Relaxed structures from a DFT study of Al substituting for Ni at the asymmetric 35.4° grain boundary (1 -4 1)/(-11 -4 5) (Σ27) in CsCl-type NiAl

They can include metastable forms and reference structures, such as a clean host or a free molecule. Learned potentials proposed many of the starting structures, and made any amorphous part.

A form of the boundary (Al143Ni135), relaxed in r2SCAN:
278
Lattice="9.498 0 0.0025 -4.3173 10.99 -0.0118 3.3698 3.2078 32.2883" pbc="T T T"
Ni -2.159 5.495 0
Al 2.59 5.495 0
Ni -0.41 9.181 0.025
Al 4.326 9.169 0.034
Ni 3.005 0.827 0.64
Ni 4.74 4.445 0.638
Al -0.003 4.456 0.641
Al 7.756 0.822 0.676
Ni -2.998 8.163 0.733
Al 1.74 8.158 0.71
Ni 2.159 3.419 1.339
Al 6.898 3.428 1.326
Al -0.844 7.127 1.348
Ni 3.912 7.113 1.378
Ni -3.887 10.818 1.378
Al 0.845 10.818 1.391
Ni -0.44 2.434 1.984
Al 4.297 2.408 2.041
Ni 1.341 6.035 1.982
Al 6.069 6.071 1.999
Al -1.72 9.829 2.063
Ni 3.022 9.832 2.076
Al 1.71 1.431 2.749
Ni -1.274 5.011 2.664
Al 3.503 5.029 2.652
Ni 0.424 8.816 2.737
Al 5.179 8.778 2.724
Ni 6.443 1.449 2.768
Al 2.594 7.744 3.32
Ni -2.15 7.76 3.333
Al 8.636 0.497 3.425
Al 0.859 3.987 3.364
Ni 5.632 3.973 3.376
Ni 3.851 0.48 3.569
Al 0.062 6.679 3.886
Ni 4.813 6.674 3.975
Ni 3.012 3.007 4.106
Al 7.777 3.003 4.106
Ni -3.07 10.431 4.097
Al 1.701 10.447 4.112
Ni 2.208 5.561 4.572
Al 6.924 5.653 4.632
Ni 3.884 9.505 4.703
Al -0.902 9.424 4.784
Ni 0.471 2.06 4.954
Al 5.153 2.068 4.97
Ni -0.441 4.63 5.341
Ni 1.294 8.414 5.326
Al 4.353 4.626 5.359
Al 6.085 8.392 5.443
Ni 7.299 1.006 5.536
Al 2.569 0.998 5.641
Ni -1.21 7.285 5.723
Al 3.502 7.402 5.78
Ni 6.599 3.743 6.192
Ni 0.413 10.927 6.231
Al 5.163 10.964 6.23
Al 1.876 3.623 6.314
Al 0.907 6.26 6.377
Ni 5.546 6.317 6.524
Al 8.675 2.764 6.931
Al 2.581 9.937 6.884
Al 7.911 5.63 7.342
Al -0.031 8.69 7.436
Al 6.018 1.528 7.647
Ni 1.135 1.522 7.722
Ni 4.57 3.608 7.658
Al 3.416 5.657 7.713
Ni 2.196 7.717 7.673
Ni 7.081 7.957 7.695
Al -1.952 10.346 8.015
Al 4.527 8.165 8.297
Al 3.356 1.835 8.803
Ni 2.124 3.929 8.781
Al 6.75 3.869 8.8
Ni 5.69 6.045 8.853
Al 0.847 6.148 8.906
Ni 0.389 10.749 9.007
Ni 8.145 1.883 9.087
Al 5.072 10.797 9.147
Al 1.695 8.725 9.653
Ni 8.924 4.489 9.845
Al 7.766 6.712 9.815
Ni 6.343 8.81 9.751
Ni 3.044 6.658 9.883
Ni 5.489 2.248 9.984
Al 4.248 4.434 9.972
Al 0.777 2.387 10.061
Al 2.519 11.234 10.289
Ni -2.232 11.276 10.311
Al -0.882 9.196 10.547
Ni 3.893 9.179 10.702
Al 5.173 7.071 10.966
Al 1.676 4.905 11.082
Ni 6.438 4.931 11.068
Ni 0.406 7.082 11.054
Ni 2.944 2.766 11.206
Al 7.679 2.826 11.247
Al -0.062 11.694 11.407
Ni 4.67 11.732 11.438
Ni 1.288 9.664 11.788
Al 6.017 9.699 11.864
Al 2.58 7.552 12.083
Ni 7.35 7.614 12.055
Ni 3.837 5.412 12.208
Al 8.576 5.404 12.185
Al 5.106 3.275 12.343
Ni 9.843 3.281 12.371
Al -2.657 12.198 12.605
Ni 2.079 12.174 12.586
Ni -1.292 10.135 12.885
Al 3.425 10.13 12.919
Ni 4.743 8.039 13.195
Al -0.009 8.051 13.193
Ni 1.237 5.884 13.335
Al 6.009 5.902 13.323
Al 2.524 3.759 13.494
Ni 7.249 3.771 13.467
Ni 3.822 1.666 13.71
Al 8.561 1.682 13.743
Al 0.839 10.595 14.035
Ni 5.566 10.616 14.057
Ni 2.156 8.511 14.315
Al 6.896 8.521 14.293
Ni 8.162 6.387 14.44
Al 3.411 6.369 14.461
Ni 4.684 4.244 14.607
Al 9.421 4.241 14.63
Ni 10.73 2.143 14.867
Al 5.989 2.151 14.859
Al -1.752 11.065 15.154
Ni 3 11.066 15.184
Ni -0.442 8.976 15.424
Al 4.305 8.976 15.425
Al 0.825 6.847 15.588
Ni 5.577 6.85 15.575
Ni 2.081 4.719 15.728
Al 6.849 4.723 15.744
Al 3.402 2.623 15.984
Ni 8.142 2.624 16.006
Ni 0.417 11.542 16.284
Al 5.157 11.543 16.306
Al 1.71 9.444 16.547
Ni 6.478 9.448 16.563
Ni 2.982 7.316 16.716
Al 7.735 7.32 16.703
Al 4.254 5.191 16.866
Ni 9.001 5.191 16.866
Ni 5.56 3.101 17.107
Al 10.311 3.102 17.136
Ni -2.171 12.024 17.424
Al 2.57 12.016 17.432
Al -0.862 9.925 17.66
Ni 3.875 9.923 17.683
Al 5.148 7.798 17.829
Ni 0.397 7.78 17.85
Al 1.663 5.646 17.998
Ni 6.403 5.655 17.976
Ni 2.993 3.551 18.233
Al 7.72 3.571 18.256
Al -0.002 12.485 18.547
Ni 4.738 12.5 18.58
Ni 1.31 10.396 18.823
Al 6.035 10.408 18.796
Al 2.55 8.265 18.967
Ni 7.322 8.282 18.956
Ni 3.817 6.128 19.095
Al 8.569 6.116 19.097
Al 5.135 4.036 19.372
Ni 9.851 4.032 19.406
Ni 6.48 1.992 19.704
Al 11.216 1.969 19.685
Ni -1.284 10.885 19.92
Al 3.453 10.891 19.947
Al -0.017 8.763 20.105
Ni 4.722 8.754 20.082
Ni 1.209 6.553 20.235
Al 5.979 6.614 20.208
Al 2.542 4.468 20.427
Ni 7.271 4.503 20.502
Ni 3.889 2.435 20.853
Al 8.621 2.472 20.883
Al 0.88 11.341 21.044
Ni 5.615 11.401 21.085
Ni 8.153 7.084 21.236
Ni 2.122 9.236 21.222
Al 6.883 9.262 21.209
Al 3.386 7.095 21.324
Ni 4.666 4.987 21.588
Al 9.441 4.97 21.744
Al 6.04 2.933 22.001
Ni 10.791 2.891 21.979
Al 7.782 11.78 22.229
Al 4.311 9.733 22.318
Ni 3.07 11.919 22.307
Ni 5.515 7.509 22.407
Ni -0.364 9.677 22.446
Ni 2.216 5.357 22.539
Al 0.793 7.455 22.476
Al 6.864 5.442 22.638
Al 3.487 3.37 23.144
Ni 0.414 12.283 23.204
Ni 8.17 3.418 23.284
Al 7.712 8.019 23.385
Ni 2.869 8.122 23.438
Ni 6.435 10.238 23.509
Al 1.809 10.298 23.491
Al 5.203 12.331 23.488
Al 4.032 6.001 23.994
Al 10.511 3.821 24.275
Ni 1.478 6.21 24.595
Ni 6.363 6.449 24.617
Al 5.143 8.51 24.578
Ni 3.989 10.559 24.633
Al 2.541 12.639 24.644
Ni 7.424 12.645 24.568
Al 8.59 5.476 24.855
Al 0.648 8.536 24.948
Al 5.978 4.23 25.407
Al -0.115 11.403 25.359
Ni 3.013 7.85 25.767
Al 7.652 7.907 25.913
Al 6.683 10.544 25.976
Al 3.396 3.202 26.061
Ni 8.146 3.24 26.059
Ni 1.96 10.424 26.099
Al 5.057 6.764 26.511
Ni 9.769 6.882 26.568
Al 5.99 13.168 26.649
Al 2.474 5.775 26.848
Ni 1.26 13.16 26.754
Al 4.206 9.541 26.931
Ni 9 9.537 26.949
Ni 7.265 5.753 26.965
Al 3.406 12.099 27.321
Ni 8.088 12.107 27.336
Al 9.461 4.743 27.507
Ni 4.675 4.662 27.587
Al 1.635 8.513 27.659
Ni 6.351 8.606 27.719
Al 6.858 3.72 28.179
Ni 11.629 3.735 28.194
Al 0.782 11.164 28.185
Ni 5.547 11.16 28.184
Ni 3.746 7.493 28.316
Al 8.497 7.488 28.404
Ni 4.708 13.687 28.722
Ni 2.928 10.194 28.915
Al 7.7 10.179 28.926
Al -0.077 13.669 28.865
Al 5.965 6.423 28.97
Ni 10.709 6.407 28.958
Ni 2.116 12.717 29.523
Al 6.849 12.736 29.542
Al 3.38 5.389 29.566
Ni 8.135 5.35 29.554
Al 5.056 9.137 29.639
Ni 9.833 9.155 29.626
Ni 5.537 4.335 30.215
Al 10.279 4.338 30.228
Al 4.262 11.759 30.25
Al 2.49 8.096 30.292
Ni 7.218 8.132 30.308
Ni 8.999 11.732 30.306
Al 7.715 3.348 30.9
Ni 12.446 3.349 30.912
Al 9.404 7.04 30.942
Ni 4.647 7.054 30.913
Al 1.661 10.739 30.965
Ni 6.4 10.748 30.951
Al 6.819 6.009 31.58
Ni 11.558 6.004 31.557
Al 8.562 9.711 31.65
Al 0.803 13.345 31.614
Ni 3.819 9.722 31.652
Ni 5.554 13.34 31.651
Al 4.233 4.998 32.256
Ni 8.969 4.986 32.266

A form of the boundary (Al145Ni137), relaxed in r2SCAN:
282
Lattice="9.498 0 0.0002 -4.3173 10.99 -0.0087 0.0407 7.002 32.6596" pbc="T T T"
Al 0.853 1.847 0.01
Ni -2.159 5.495 0
Al 2.59 5.495 0
Ni 5.582 1.857 0.055
Ni -3.002 8.097 0.6
Ni 3.025 0.82 0.661
Al 7.75 0.83 0.711
Al -0.007 4.513 0.7
Ni 4.728 4.478 0.694
Al 1.741 8.129 0.658
Al -0.842 7.111 1.332
Ni 3.89 7.094 1.344
Ni -3.856 10.785 1.321
Al 0.872 10.772 1.348
Ni 2.155 3.492 1.369
Al 6.862 3.466 1.418
Al -1.693 9.73 1.945
Ni -0.441 2.505 2.029
Ni 1.321 6.127 2.034
Al 6.029 6.072 2.03
Ni 3.02 9.739 2.014
Al 4.303 2.47 2.068
Al 5.223 8.725 2.617
Al 1.722 1.446 2.672
Al 3.449 5.097 2.738
Ni 0.486 8.732 2.696
Ni 6.397 1.384 2.805
Ni -1.336 5.097 2.77
Ni -2.158 7.653 3.323
Ni -0.428 11.397 3.299
Al 4.308 11.418 3.276
Al 0.868 4.154 3.395
Al 2.601 7.715 3.402
Ni 5.542 4.1 3.549
Ni -2.933 10.344 3.927
Ni 2.985 3.081 4.074
Al 7.679 3.051 4.053
Al -0.004 6.684 4.067
Ni 4.762 6.718 4.062
Al 1.749 10.33 4.195
Ni 3.992 9.318 4.547
Ni 0.409 2.18 4.628
Al -0.847 9.315 4.588
Ni 2.251 5.716 4.823
Al 5.092 2 4.885
Al 6.854 5.755 4.899
Al 6.114 8.331 5.339
Al -1.718 12.012 5.322
Ni 3.049 12.085 5.334
Ni -0.606 4.605 5.375
Ni 1.246 8.197 5.449
Al 4.308 4.727 5.589
Al 5.23 11.096 5.709
Ni -1.174 7.44 6.146
Al 1.788 3.563 6.187
Ni 6.418 3.625 6.213
Al 3.696 7.404 6.189
Ni -2.171 10.001 6.5
Al 0.701 5.976 6.648
Ni 2.759 9.79 6.57
Al 8.636 2.751 6.828
Al 0.298 9.925 6.934
Al 1.725 12.379 7.402
Ni -0.693 11.95 7.485
Ni 2.871 5.435 7.638
Al 7.719 5.391 7.608
Ni 4 11.588 7.607
Ni 6.418 7.549 7.698
Al 5.17 9.533 7.682
Al 1.754 7.862 7.869
Al 4.253 3.286 7.966
Al -3.217 12.163 8.197
Ni 3.957 7.838 8.737
Al -0.899 7.989 8.696
Al 5.158 5.786 8.783
Ni -2.066 10.094 8.818
Al 2.639 10.131 8.857
Ni 6.506 3.711 9.017
Ni 0.476 5.992 9.039
Al 1.674 3.806 9.085
Al 3.525 12.707 9.553
Ni -1.349 12.772 9.638
Al 0.05 10.685 9.688
Ni 4.852 10.642 9.831
Ni 7.328 6.281 9.939
Al 6.07 8.434 9.96
Al 2.6 6.36 10.096
Ni 1.236 8.52 10.064
Ni 3.887 4.245 10.243
Al 8.647 4.262 10.222
Al 0.914 13.164 10.504
Ni -3.811 13.187 10.623
Al -2.533 11.088 10.918
Ni 2.172 11.034 10.974
Al 3.505 8.904 11.08
Ni -1.266 8.962 11.06
Ni 4.766 6.756 11.171
Al -0.045 6.828 11.254
Ni 1.282 4.738 11.399
Al 6.059 4.704 11.357
Ni 7.386 2.66 11.69
Al 2.629 2.697 11.772
Al 4.359 11.548 12.011
Ni -0.365 11.607 11.976
Ni 5.653 9.435 12.183
Al 6.909 7.288 12.329
Al 0.86 9.443 12.254
Ni 2.131 7.311 12.383
Ni 8.181 5.182 12.543
Al 3.454 5.21 12.553
Al 0.016 3.134 12.841
Ni 4.802 3.138 12.819
Ni -2.972 12.042 13.12
Al 1.772 12.039 13.123
Al -1.694 9.92 13.309
Ni 3.049 9.907 13.323
Ni -0.459 7.79 13.496
Al 4.332 7.775 13.475
Al 0.846 5.686 13.702
Ni 5.614 5.666 13.664
Ni 2.158 3.608 13.964
Al 6.932 3.588 13.953
Al -0.821 12.513 14.218
Ni 3.931 12.495 14.233
Al 5.217 10.38 14.434
Ni 0.449 10.413 14.459
Al 1.726 8.274 14.65
Ni 6.495 8.26 14.608
Ni 3.019 6.159 14.804
Al 7.767 6.15 14.825
Al 4.333 4.068 15.066
Ni 9.079 4.057 15.093
Al -3.417 12.965 15.342
Ni 1.323 12.963 15.351
Ni -2.118 10.873 15.559
Al 2.622 10.856 15.578
Ni 3.909 8.746 15.734
Al -0.852 8.749 15.777
Al 5.19 6.629 15.94
Ni 0.423 6.634 15.964
Al 1.742 4.546 16.197
Ni 6.484 4.522 16.193
Ni -1.262 13.445 16.464
Al 3.48 13.421 16.459
Al 0.032 11.338 16.716
Ni 4.799 11.333 16.692
Ni 1.313 9.221 16.922
Al 6.074 9.217 16.879
Al 2.6 7.111 17.079
Ni 7.34 7.093 17.097
Ni 3.9 5.004 17.305
Al 8.64 5.001 17.315
Ni -3.857 13.91 17.563
Al 0.889 13.899 17.59
Al -2.545 11.816 17.831
Ni 2.203 11.807 17.853
Ni -1.273 9.707 18.048
Al 3.496 9.693 18.007
Al 0.005 7.587 18.223
Ni 4.773 7.553 18.197
Ni 1.291 5.471 18.424
Al 6.043 5.453 18.438
Al -1.709 14.379 18.703
Ni 3.064 14.359 18.692
Ni -0.392 12.3 18.992
Al 4.376 12.281 18.954
Al 0.89 10.192 19.181
Ni 5.682 10.177 19.16
Al 6.916 8.047 19.347
Ni 2.173 8.06 19.334
Al 3.45 5.928 19.533
Ni 8.195 5.925 19.536
Ni 0.42 14.829 19.837
Al 5.206 14.833 19.815
Ni -2.959 12.784 20.114
Al 1.768 12.757 20.103
Al -1.686 10.679 20.328
Ni 3.092 10.656 20.273
Al 4.363 8.523 20.403
Ni -0.431 8.531 20.473
Al 0.863 6.419 20.645
Ni 5.587 6.359 20.681
Al 2.593 15.27 20.884
Ni -2.164 15.307 20.966
Ni 3.94 13.228 21.258
Al -0.837 13.262 21.3
Al 5.268 11.138 21.403
Ni 0.457 11.21 21.485
Ni 6.488 9.005 21.596
Al 1.718 9.062 21.576
Ni 3.05 6.932 21.682
Al 7.755 6.878 21.738
Ni 9.033 4.78 22.033
Al 4.308 4.802 22.153
Al -3.425 13.705 22.435
Ni 1.335 13.721 22.413
Ni 3.986 9.447 22.592
Al 2.622 11.607 22.56
Al -0.847 9.532 22.697
Ni -2.106 11.685 22.717
Ni 0.37 7.325 22.826
Ni 6.571 5.194 23.018
Al 5.172 7.282 22.969
Al 1.697 5.259 23.103
Ni 4.746 11.974 23.618
Al 3.549 14.16 23.571
Ni -1.284 14.256 23.64
Al 2.583 7.836 23.8
Ni 7.288 7.873 23.838
Ni 1.265 10.128 23.92
Al 0.065 12.18 23.873
Al 6.122 9.978 23.96
Al 8.439 5.804 24.459
Al 0.969 14.68 24.69
Al 3.469 10.105 24.787
Ni 1.223 6.379 25.05
Al 0.052 8.433 24.974
Ni -1.196 10.418 24.959
Ni 2.351 12.532 25.018
Al -2.496 12.576 25.049
Ni 5.915 6.016 25.171
Al 3.497 5.588 25.255
Al 4.924 8.042 25.722
Al -3.414 15.215 25.829
Al 4.521 11.991 26.009
Ni 2.463 8.177 26.086
Ni 7.393 7.966 26.157
Ni -1.196 14.342 26.443
Ni 6.396 10.526 26.51
Al 1.526 10.562 26.467
Al 3.434 14.403 26.47
Al -0.008 6.871 26.947
Al 0.915 13.239 27.068
Ni 3.977 9.769 27.207
Ni 2.173 5.881 27.322
Al 6.94 5.955 27.334
Al -0.892 9.636 27.317
Ni 5.828 13.362 27.281
Al -1.632 12.212 27.757
Ni 2.972 12.251 27.833
Al 0.13 15.967 27.771
Ni 4.814 15.786 28.029
Ni 1.23 8.648 28.109
Al 6.069 8.652 28.069
Al 3.473 7.637 28.462
Ni 0.46 11.249 28.594
Al 5.227 11.283 28.59
Al -2.457 14.915 28.603
Ni 2.238 14.886 28.583
Ni 8.156 7.622 28.73
Ni -0.32 13.867 29.108
Al 2.621 10.252 29.254
Ni 7.38 10.314 29.333
Al 4.354 13.813 29.261
Al 0.914 6.549 29.38
Ni 5.65 6.57 29.357
Al 1.774 12.87 29.918
Ni 6.559 12.869 29.886
Ni -1.174 16.582 29.851
Al -0.001 9.242 30.039
Ni 4.737 9.234 29.961
Al 3.5 16.52 29.984
Ni 2.202 8.228 30.642
Ni 3.901 11.839 30.622
Al -0.807 11.894 30.626
Al 0.919 15.497 30.588
Ni 5.663 15.462 30.627
Al 6.915 8.237 30.711
Al -1.64 14.501 31.238
Al 4.35 7.195 31.308
Ni 9.079 7.182 31.335
Ni 1.332 10.872 31.313
Al 6.065 10.855 31.325
Ni 3.067 14.475 31.287
Al -2.528 17.137 31.946
Al 3.481 9.837 31.999
Ni 0.494 13.488 31.962
Al 5.229 13.454 31.957
Ni 2.198 17.147 31.996
Ni 8.225 9.87 32.057
Ni -0.36 16.11 32.601
Al 4.369 16.12 32.647

A form of the boundary (Al147Ni139), relaxed in r2SCAN:
286
Lattice="9.498 0 0.0014 -4.3173 10.99 -0.0105 0.4261 6.6848 33.1629" pbc="T T T"
Al 0.842 1.837 0.036
Ni 5.607 1.855 0.021
Ni -2.159 5.495 0
Al 2.59 5.495 0
Ni -3.011 8.105 0.642
Al 1.747 8.135 0.641
Ni 3.014 0.812 0.692
Al 7.771 0.827 0.687
Al -0.017 4.491 0.705
Ni 4.74 4.492 0.663
Ni 3.907 7.114 1.321
Al 0.881 10.788 1.334
Ni 2.15 3.477 1.397
Al 6.882 3.48 1.391
Al -0.862 7.105 1.351
Ni -3.87 10.762 1.365
Al 4.309 2.46 2.048
Ni 1.311 6.113 2.008
Al -1.704 9.737 2
Ni 3.066 9.739 1.982
Ni -0.452 2.482 2.061
Al 6.026 6.083 2.05
Al 1.718 1.431 2.701
Ni 6.472 1.465 2.743
Al 3.469 5.104 2.703
Ni 0.478 8.723 2.666
Al 5.215 8.705 2.673
Ni -1.343 5.086 2.781
Ni -0.403 11.403 3.338
Al 4.326 11.413 3.337
Al 0.842 4.124 3.396
Ni -2.164 7.665 3.379
Al 2.614 7.708 3.352
Ni 5.555 4.074 3.471
Al 0.015 6.689 4.035
Ni -2.977 10.315 4.015
Al 1.781 10.369 3.966
Ni 2.99 3.116 4.084
Al 7.725 3.079 4.14
Ni 4.744 6.691 4.151
Al -0.838 9.304 4.639
Ni 3.92 9.301 4.619
Ni 0.432 2.166 4.697
Ni 2.197 5.698 4.69
Al 5.156 2.069 4.819
Al 6.87 5.66 4.839
Al -1.738 12.055 5.292
Ni 1.318 8.326 5.38
Ni 3.034 12.04 5.396
Ni -0.469 4.658 5.502
Al 6.073 8.292 5.465
Al 4.254 4.656 5.572
Ni 0.461 10.927 5.869
Al 5.249 11.067 5.853
Ni -1.235 7.288 6
Al 3.486 7.335 6.233
Al 1.78 3.661 6.251
Ni 6.399 3.651 6.313
Al 0.92 6.28 6.645
Al 2.612 9.911 6.571
Ni -2.134 10.033 6.562
Ni 5.524 6.276 6.8
Al 8.662 2.676 6.923
Al -0.078 9.059 7.408
Al 1.885 12.48 7.509
Al 7.663 5.343 7.624
Al -0.696 11.704 7.73
Ni 3.045 5.345 7.815
Ni 4.024 11.434 7.776
Al 5.413 9.432 7.907
Ni 0.342 4.489 8.03
Ni 1.929 7.878 8.004
Al 4.455 3.377 8.143
Ni 7.099 7.713 8.12
Al -3.269 12.059 8.56
Ni 4.192 7.688 8.886
Al -0.157 7.015 9.023
Ni -1.867 9.995 9.014
Al 2.819 9.871 9.09
Ni 6.695 3.587 9.231
Al 5.431 5.742 9.167
Al 1.964 3.63 9.425
Al 3.649 12.54 9.768
Ni -1.169 12.555 9.819
Al 0.231 10.452 10.046
Ni 4.985 10.504 10.062
Al 2.682 6.259 10.185
Al 6.219 8.32 10.233
Ni 7.538 6.21 10.343
Al -0.595 4.166 10.385
Ni 1.43 8.371 10.357
Ni 4.062 4.127 10.493
Al 1.089 13.022 10.73
Ni -3.641 13.018 10.894
Al -2.359 10.903 11.159
Ni 2.366 10.863 11.21
Ni -1.085 8.725 11.263
Al 3.692 8.739 11.323
Ni 4.925 6.621 11.439
Al 6.257 4.552 11.601
Al 0.206 6.663 11.602
Ni 1.522 4.57 11.731
Ni 7.584 2.511 11.897
Al 2.828 2.521 12.001
Ni -0.183 11.457 12.226
Al 4.538 11.391 12.264
Ni 5.838 9.281 12.446
Al 1.046 9.27 12.516
Ni 2.373 7.119 12.607
Al 7.096 7.137 12.614
Ni 8.39 5.013 12.75
Al 3.666 5.046 12.808
Al 0.208 2.968 13.096
Ni 5.003 2.99 13.053
Ni -2.777 11.87 13.361
Al 1.965 11.883 13.357
Al -1.498 9.745 13.538
Ni 3.236 9.747 13.581
Al 4.527 7.621 13.739
Ni -0.262 7.637 13.807
Ni 5.815 5.509 13.924
Al 1.047 5.527 13.979
Ni 2.362 3.447 14.213
Al 7.129 3.429 14.191
Ni 4.123 12.336 14.493
Al -0.622 12.354 14.463
Ni 0.641 10.247 14.71
Al 5.41 10.219 14.683
Al 1.927 8.105 14.896
Ni 6.686 8.093 14.872
Ni 3.22 5.998 15.06
Al 7.96 5.98 15.083
Al 4.538 3.905 15.319
Ni 9.269 3.898 15.339
Al -3.222 12.806 15.587
Ni 1.526 12.798 15.599
Ni -1.922 10.713 15.796
Al 2.815 10.695 15.827
Al -0.659 8.592 16.041
Ni 4.1 8.585 15.992
Ni 0.613 6.471 16.225
Al 5.388 6.462 16.201
Al 1.935 4.384 16.448
Ni 6.685 4.348 16.46
Ni -1.078 13.327 16.694
Al 3.672 13.291 16.706
Ni 4.994 11.203 16.929
Al 0.219 11.213 16.953
Al 6.266 9.083 17.113
Ni 1.507 9.09 17.162
Al 2.792 6.98 17.327
Ni 7.528 6.962 17.358
Ni 4.081 4.877 17.555
Al 8.829 4.869 17.567
Ni -3.662 13.777 17.815
Al 1.069 13.769 17.835
Al -2.354 11.695 18.071
Ni 2.387 11.677 18.093
Ni -1.079 9.582 18.282
Al 3.68 9.57 18.258
Ni 4.966 7.428 18.443
Al 0.196 7.456 18.471
Ni 1.483 5.339 18.661
Al 6.228 5.321 18.691
Ni 3.245 14.228 18.941
Al -1.522 14.245 18.963
Al 4.56 12.148 19.175
Ni -0.208 12.166 19.23
Ni 5.869 10.038 19.346
Al 1.08 10.054 19.415
Ni 2.371 7.928 19.572
Al 7.105 7.93 19.616
Al 3.642 5.792 19.797
Ni 8.384 5.804 19.793
Ni 0.604 14.685 20.101
Al 5.399 14.707 20.058
Al 1.94 12.629 20.346
Ni -2.783 12.662 20.404
Al -1.489 10.538 20.54
Ni 3.234 10.556 20.547
Al 4.561 8.405 20.638
Ni -0.231 8.394 20.708
Ni 5.79 6.218 20.928
Al 1.069 6.284 20.89
Al 2.778 15.154 21.152
Ni -1.977 15.164 21.257
Ni 4.085 13.105 21.423
Al 5.401 11.011 21.552
Al -0.65 13.122 21.553
Ni 0.682 11.054 21.715
Al 1.915 8.936 21.831
Ni 3.241 6.812 21.944
Ni 6.692 8.95 21.891
Al 7.965 6.772 21.995
Ni 9.248 4.657 22.26
Al 4.518 4.653 22.424
Ni 1.545 13.547 22.66
Ni 4.177 9.304 22.796
Ni -1.931 11.464 22.81
Al 6.202 13.509 22.769
Al -0.612 9.355 22.921
Al 2.925 11.416 22.968
Ni 0.622 7.171 23.092
Al 5.376 7.223 23.108
Ni 6.776 5.12 23.335
Al 1.958 5.135 23.386
Al 3.642 14.045 23.729
Ni -1.088 14.088 23.923
Al 0.175 11.933 23.987
Ni 7.474 7.68 24.14
Al 2.788 7.804 24.064
Al 5.764 10.66 24.131
Ni 1.415 9.987 24.267
Al 8.876 5.616 24.594
Ni -1.493 9.962 25.034
Al 1.152 14.297 25.011
Ni 3.678 9.797 25.15
Ni 5.265 13.186 25.123
Al 0.194 8.242 25.246
Ni 2.562 12.33 25.339
Al 6.303 5.97 25.423
Ni 1.583 6.241 25.378
Al -2.057 12.332 25.529
Al 3.722 5.194 25.645
Al 5.685 8.615 25.746
Al -3.055 14.999 26.231
Ni 0.083 11.399 26.354
Al 4.686 11.395 26.509
Ni 7.74 7.642 26.592
Al 2.995 7.764 26.583
Ni -0.792 14.023 26.841
Al 2.121 10.34 26.921
Al 3.827 14.014 26.903
Ni 6.842 10.387 27.154
Al 0.357 6.608 27.301
Ni 5.146 6.748 27.285
Al 1.353 13.018 27.582
Al -0.466 9.383 27.688
Ni 6.076 13.017 27.652
Ni 2.573 5.635 27.758
Ni 4.289 9.349 27.774
Al 7.344 5.62 27.862
Al -1.263 12.015 28.315
Al 0.451 15.605 28.335
Ni 1.686 8.374 28.535
Al 6.445 8.371 28.515
Ni 3.409 11.977 28.464
Ni 5.175 15.509 28.457
Ni 0.863 10.984 29.003
Al -2.118 14.596 29.013
Ni 8.584 7.359 29.139
Al 5.592 10.986 29.118
Ni 2.617 14.559 29.07
Al 3.825 7.306 29.187
Ni 0.052 13.601 29.683
Al 1.281 6.262 29.817
Ni 6.01 6.272 29.816
Al 2.992 9.967 29.802
Ni 7.771 10.01 29.775
Al 4.764 13.55 29.758
Ni 6.95 12.588 30.373
Ni -0.865 16.209 30.411
Al 0.392 8.969 30.481
Ni 5.129 8.952 30.488
Al 2.138 12.571 30.451
Al 3.889 16.244 30.453
Al -0.419 11.592 31.104
Ni 4.296 11.562 31.146
Al 1.298 15.215 31.106
Ni 6.059 15.193 31.093
Ni 2.541 7.935 31.172
Al 7.31 7.938 31.153
Al 4.725 6.887 31.819
Ni 9.477 6.913 31.788
Ni 1.7 10.561 31.833
Al 6.468 10.57 31.803
Al -1.275 14.195 31.762
Ni 3.457 14.198 31.757
Al 5.624 13.184 32.448
Al 3.86 9.54 32.513
Ni 8.618 9.57 32.512
Ni 0.867 13.183 32.491
Al -2.165 16.848 32.467
Ni 2.593 16.863 32.462
Ni 0 15.82 33.133
Al 4.765 15.838 33.118
